Crystal record: PdTl2Br5Cl (I4mm)

PdTl2Br5Cl was built from PdTl2Cl6 (Fm-3m; itself a constructed crystal) by replacing 83.3% of the Cl by Br in an ordered pattern.

Method
VASP relaxed the cell in HSE06, with PBE PAW potentials (Cl, Br, Pd, Tl_d), a 450 eV cutoff, Gaussian smearing of 0.02 eV, 25% exact exchange screened at 0.2 1/Å, and energies, forces and stresses corrected to twice the k-points along each axis by r2SCAN's change. That geometry also served for TASK (GPAW) and mTASK (VASP). A copy was also relaxed with r2SCAN (VASP).

Computing times, on virtual CPUs of a shared Intel Xeon server
Method | k-points | One run
HSE06 (VASP) | 3×3×3 | not given
r2SCAN (VASP) | 4×4×4 | not given
TASK (GPAW) | 4×4×4 | 4.3 min on 2 CPUs
mTASK (VASP) | 4×4×4 | not given
HSE12 (VASP) | 3×3×3 | not given
One run is the wall time to compute the 9-atom cell from scratch, at fixed geometry with those k-points, plus any analysis of its bands, orbitals and charges, which differs between methods. Semilocal runs correct the energies, forces and stresses of HSE06 (VASP) for a coarse k-mesh, and a single run's time leaves them out.

Spin-orbit coupling is left out of the properties listed below, though the crystal holds Tl. The formation energy's elemental references include the Br2 molecule. mTASK is a more strongly nonlocal form of the meta-GGA TASK, made for the gaps of low-dimensional materials.

Structure
Tetragonal, I4mm (No. 107), with a = 7.349 Å, c = 10.309 Å
Br 8c (0.237, 0.237, 0.0018), 2a (0, 0, 0.7650)
Cl 2a (0, 0, 0.2283)
Pd 2a (0, 0, 0.0025)
Tl 4b (0, 1/2, 0.2486)

Pd has 5 Br at 2.45 to 2.46 and 1 Cl at 2.33 Å.

Stability
At 0 K, PBEsol in the program GPAW finds it unstable, with imaginary vibration at the zone centre (down to 32i cm⁻¹).

Properties
Band gap (eV): HSE06 gives 1.50, r2SCAN gives 0.59, TASK gives 1.09, mTASK gives 1.37
Formation energy (eV/atom): HSE06 gives −0.693, r2SCAN gives −0.811
Volume per atom (Å³): HSE06 gives 30.93, r2SCAN gives 29.68
Harmonic-mean electron mass (m_e): r2SCAN gives 0.435, mTASK gives 0.735

In HSE06 the gap is indirect; the valence edge is mainly Br p.